Relaxed surfaces of PdPb2 (I4/mcm)

Miller indices refer to the conventional cell with roughly a = 6.9 Å, c = 5.9 Å. A slab's termination, or an adsorbate's site, needn't be the most stable one. Unless it was free, the lattice is the bulk crystal's, which may come from another functional.

A (110) slab with C added as an adsorbate (1 C, 16 Pb and 8 Pd atoms), relaxed in RPBE with the first 14 atoms held:
25
Lattice="5.8514 0 0 -0.3212 10.3138 0 0 0 24.4619" pbc="T T F"
Pb 0.717 0.375 6.235
Pb 3.591 2.204 6.235
Pb 0.63 3.893 7.448
Pb 3.357 8.999 7.448
Pd 5.08 1.289 8.584
Pd 3.547 3.939 8.569
Pd 0.44 8.953 8.569
Pd 1.994 6.446 8.701
Pb 2.154 1.289 9.285
Pb 4.919 6.446 9.316
Pb 5.081 3.065 10.981
Pb 1.984 4.671 10.981
Pb 2.003 8.221 10.981
Pb 4.757 9.827 10.981
Pb 4.885 6.497 12.683
Pb 2.208 1.219 12.804
Pd 1.967 6.46 13.29
Pd 3.551 3.94 13.366
Pd 0.4 8.97 13.529
Pd 5.098 1.348 13.551
Pb 0.676 4.008 14.529
C 4.734 9.865 14.466
Pb 2.878 8.562 15.068
Pb 3.628 2.43 15.79
Pb 0.698 0.507 16.117

A (110) slab (16 Pb and 8 Pd atoms), relaxed in RPBE with the first 14 atoms held:
24
Lattice="5.8514 0 0 -0.3212 10.3138 0 0 0 24.4619" pbc="T T F"
Pb 0.717 0.375 6.235
Pb 3.591 2.204 6.235
Pb 0.63 3.893 7.448
Pb 3.357 8.999 7.448
Pd 5.08 1.289 8.584
Pd 3.547 3.939 8.569
Pd 0.44 8.953 8.569
Pd 1.994 6.446 8.701
Pb 2.154 1.289 9.285
Pb 4.919 6.446 9.316
Pb 5.081 3.065 10.981
Pb 1.984 4.671 10.981
Pb 2.003 8.221 10.981
Pb 4.757 9.827 10.981
Pb 2.145 1.289 12.699
Pb 4.915 6.449 12.659
Pd 1.989 6.448 13.256
Pd 5.068 1.286 13.373
Pd 3.555 3.946 13.382
Pd 0.422 8.948 13.387
Pb 0.621 3.892 14.508
Pb 3.344 8.997 14.514
Pb 0.705 0.379 15.721
Pb 3.579 2.205 15.72

A (110) slab with CH3 added as an adsorbate (1 C, 3 H, 16 Pb and 8 Pd atoms), relaxed in RPBE with the first 14 atoms held:
28
Lattice="5.8514 0 0 -0.3212 10.3138 0 0 0 24.4619" pbc="T T F"
Pb 0.717 0.375 6.235
Pb 3.591 2.204 6.235
Pb 0.63 3.893 7.448
Pb 3.357 8.999 7.448
Pd 5.08 1.289 8.584
Pd 3.547 3.939 8.569
Pd 0.44 8.953 8.569
Pd 1.994 6.446 8.701
Pb 2.154 1.289 9.285
Pb 4.919 6.446 9.316
Pb 5.081 3.065 10.981
Pb 1.984 4.671 10.981
Pb 2.003 8.221 10.981
Pb 4.757 9.827 10.981
Pb 2.147 1.278 12.692
Pb 4.906 6.459 12.673
Pd 1.929 6.428 13.249
Pd 3.532 3.946 13.344
Pd 5.07 1.288 13.413
Pd 0.436 8.986 13.441
Pb 0.63 3.938 14.529
Pb 3.332 8.906 14.517
Pb 0.75 0.503 15.725
Pb 3.586 2.309 15.711
C 3.386 8.334 16.83
H 4.22 7.631 16.945
H 2.431 7.84 17.046
H 3.524 9.21 17.474

A (110) slab with CH3 added as an adsorbate (1 C, 3 H, 16 Pb and 8 Pd atoms), relaxed in RPBE with the first 14 atoms held:
28
Lattice="5.8514 0 0 -0.3212 10.3138 0 0 0 24.4619" pbc="T T F"
Pb 0.717 0.375 6.235
Pb 3.591 2.204 6.235
Pb 0.63 3.893 7.448
Pb 3.357 8.999 7.448
Pd 5.08 1.289 8.584
Pd 3.547 3.939 8.569
Pd 0.44 8.953 8.569
Pd 1.994 6.446 8.701
Pb 2.154 1.289 9.285
Pb 4.919 6.446 9.316
Pb 5.081 3.065 10.981
Pb 1.984 4.671 10.981
Pb 2.003 8.221 10.981
Pb 4.757 9.827 10.981
Pb 2.164 1.276 12.672
Pb 4.896 6.45 12.688
Pd 5.089 1.285 13.325
Pd 3.559 3.931 13.359
Pd 0.433 8.967 13.352
Pd 1.946 6.46 13.606
Pb 0.62 3.795 14.462
Pb 3.402 9.067 14.475
Pb 0.734 0.379 15.707
Pb 3.588 2.191 15.704
C 1.775 6.485 15.764
H 0.757 6.206 16.074
H 2.506 5.774 16.171
H 1.97 7.48 16.193
